Relaxed structures: Cmc21 SrBi2Ta2O9(100) on F-43m GaAs(100)

1 cell of SrBi2Ta2O9(100) on 2 of GaAs(100), with [010] along [001]; the film is strained by +2.4% and +2.1% in the plane and −1.5% along its normal. The learned potential PET-MAD placed the film on the substrate, for up to three pairs of terminations. DFT then relaxed up to 6 Å on each side of the interface, with the rest of the substrate held and the rest of the film rigid, and the same atoms of each slab alone.

The interface (16 As, 8 Bi, 16 Ga, 36 O, 4 Sr and 8 Ta atoms), relaxed in r2SCAN+rVV10:
88
Lattice="3.9949 3.9949 0 -3.9949 3.9949 0 0 0 60.48" pbc="T T F"
Ga -3.994 3.994 6.771
As -0.006 2.286 6.866
As -0.003 5.702 6.866
Ga 1.994 1.995 8.374
Ga 1.993 5.991 8.373
As -2 3.992 9.821
As 1.999 3.991 9.82
Ga 0 0 11.229
Ga 0 3.995 11.229
As 0 1.998 12.641
As 0 5.992 12.641
Ga -1.998 1.998 14.054
Ga 1.998 1.998 14.054
As -1.998 3.995 15.466
As 1.997 3.995 15.466
Ga 0 0 16.878
Ga 0 3.995 16.878
As 0 1.998 18.291
As 0 5.992 18.291
Ga -1.998 1.998 19.703
Ga 1.998 1.998 19.703
As -1.998 3.995 21.116
As 1.997 3.995 21.116
Ga 0.015 0.017 22.541
Ga -0.014 3.983 22.513
As -0.026 5.975 23.911
As 0.005 2.024 23.963
Ga 1.955 5.838 25.316
Ga 2.021 2.132 25.389
As -2.013 3.957 26.574
As 2.308 4.047 26.936
Ga 0.08 3.796 27.75
O 0.445 2.325 29.03
Bi -2.914 4.292 29.142
O -0.745 4.624 29.29
Bi 0.278 3.429 30.884
O -1.409 2.253 31.432
O -2.205 5.758 31.468
O 0.223 5.927 33.246
Ta -1.733 1.861 33.275
O 2.167 3.926 33.276
Ta -1.737 5.836 33.264
O -1.731 3.925 33.641
O 0.197 1.898 33.68
Sr -3.719 3.856 35.318
Sr 0.295 3.871 35.318
O 2.019 5.798 35.316
O -1.668 6.132 35.317
O 0.202 1.848 37.017
O -1.708 3.941 37.007
Ta -1.715 1.879 37.374
O 2.112 3.93 37.38
Ta -1.72 5.868 37.372
O 0.213 6.015 37.364
O -1.61 2.251 39.208
O -2.085 5.746 39.212
Bi 0.437 3.495 40.203
Bi -3.287 3.763 40.19
O 2.325 3.716 41.377
O 0.463 5.841 41.377
O 0.326 1.721 41.451
O -1.532 3.843 41.456
Bi 2.43 5.49 42.628
Bi -1.29 5.756 42.646
O 0.385 4.252 43.619
O -0.084 7.742 43.617
O 0.115 1.933 45.447
Ta -3.717 3.869 45.456
Ta 0.282 3.874 45.455
O -1.783 4.018 45.464
O 2.2 3.846 45.81
O 0.289 5.939 45.821
Sr -1.703 1.874 47.512
O 0.022 3.8 47.51
O -3.665 4.134 47.511
Sr -1.721 5.853 47.512
O 2.2 3.881 49.128
O 0.262 5.939 49.121
Ta -3.735 3.863 49.545
Ta 0.288 3.889 49.544
O 0.173 1.935 49.594
O -1.786 3.967 49.584
O 0.599 4.35 51.349
O -0.203 7.541 51.35
Bi 2.052 5.374 52.616
Bi -1.224 6.091 52.613
O 2.087 3.672 53.735
O 0.475 6.055 53.737

The strained slab of Cmc21 SrBi2Ta2O9(100) alone (8 Bi, 36 O, 4 Sr and 8 Ta atoms), relaxed in r2SCAN+rVV10:
56
Lattice="3.9949 3.9949 0 -3.9949 3.9949 0 0 0 38.4" pbc="T T F"
O 0.1 1.702 6.883
O -1.558 4.042 6.88
Bi 0.036 3.4 7.992
Bi -3.253 4.103 7.995
O -1.411 2.369 9.267
O -2.214 5.548 9.265
O 2.158 3.938 11.015
O 0.206 5.981 11.024
Ta -1.725 1.897 11.067
Ta -1.75 5.867 11.067
O 0.194 1.888 11.486
O -1.738 3.95 11.493
Sr -3.728 3.863 13.104
Sr 0.286 3.879 13.105
O 2.01 5.805 13.102
O -1.677 6.139 13.103
O 0.193 1.856 14.804
O -1.718 3.949 14.793
Ta -1.725 1.887 15.16
O 2.103 3.938 15.166
Ta -1.729 5.876 15.159
O 0.204 6.022 15.151
O -1.62 2.259 16.995
O -2.094 5.754 16.998
Bi 0.427 3.502 17.989
Bi -3.296 3.771 17.977
O 0.317 1.729 19.238
O 2.316 3.724 19.164
O -1.542 3.851 19.242
O 0.453 5.848 19.164
Bi 2.421 5.498 20.414
Bi -1.299 5.764 20.432
O 0.376 4.26 21.406
O -0.093 7.75 21.403
O 0.106 1.941 23.233
Ta -3.726 3.877 23.243
Ta 0.273 3.882 23.242
O -1.793 4.026 23.251
O 2.191 3.854 23.597
O 0.28 5.947 23.607
Sr -1.712 1.881 25.299
O 0.012 3.808 25.297
O -3.675 4.142 25.297
Sr -1.73 5.861 25.299
O 2.191 3.888 26.915
O 0.253 5.946 26.908
Ta -3.744 3.871 27.332
Ta 0.279 3.897 27.331
O 0.164 1.943 27.381
O -1.795 3.975 27.37
O 0.59 4.358 29.136
O -0.212 7.549 29.136
Bi 2.042 5.381 30.403
Bi -1.233 6.099 30.4
O 2.078 3.68 31.521
O 0.466 6.063 31.524
